In2CAt2 (P-3m1)

This crystal was built from Lu2CAt2 (P-3m1; itself a constructed crystal) by replacing Lu by In.

We optimised the atoms and lattice with plane-wave r2SCAN+D3(BJ) in VASP, keeping the symmetry. For comparison we relaxed it with rev-vdW-DF2 (VASP).

Computing times, on virtual CPUs of a shared Intel Xeon server
Method | k-points | One run
r2SCAN+D3(BJ) (VASP) | 12×12×4 | 3.2 min on 2 CPUs
rev-vdW-DF2 (VASP) | 12×12×4 | 3.6 min on 1 CPU
OFR2 (VASP) | 12×12×4 | 3.3 min on 1 CPU
rSCAN (VASP) | 12×12×4 | 9.1 min on 1 CPU
HSE06+D3(BJ) (VASP) | 7×7×2 | 6.2 min on 16 CPUs
HSEsol (VASP) | 7×7×2 | 5.4 min on 16 CPUs
One run is the wall time to compute the 5-atom cell from scratch, at fixed geometry with those k-points, plus any analysis of its bands, orbitals and charges, which differs between methods.

The formation energy's elemental references include diamond-cubic C. Spin-orbit coupling splits the 6p bands of At by 2 eV or more, so the gaps, masses and densities of states of a method without it are rough. The density of states is a broadened average over interpolated bands, and can be 20% or more from the value at the Fermi level itself.

Method | Formation energy (eV/atom) | Volume per atom (Å³) | Density of states at E_F (states/eV per atom)
r2SCAN+D3(BJ) | 0.240 | 26.30 | 0.31
rev-vdW-DF2 | 0.353 | 26.61 | 0.39

It has no band gap in r2SCAN+D3(BJ), and the states at the Fermi level are mainly At p.

In r2SCAN+D3(BJ) it is unstable against its elements.

data_In2CAt2
_symmetry_space_group_name_H-M 'P-3m1'
_symmetry_Int_Tables_number 164
_cell_length_a 3.803
_cell_length_b 3.803
_cell_length_c 10.498
_cell_angle_alpha 90
_cell_angle_beta 90
_cell_angle_gamma 120
loop_
_atom_site_label
_atom_site_fract_x
_atom_site_fract_y
_atom_site_fract_z
C1 0 0 0
In1 0.3333 0.6667 0.1113
At1 0.6667 0.3333 0.3269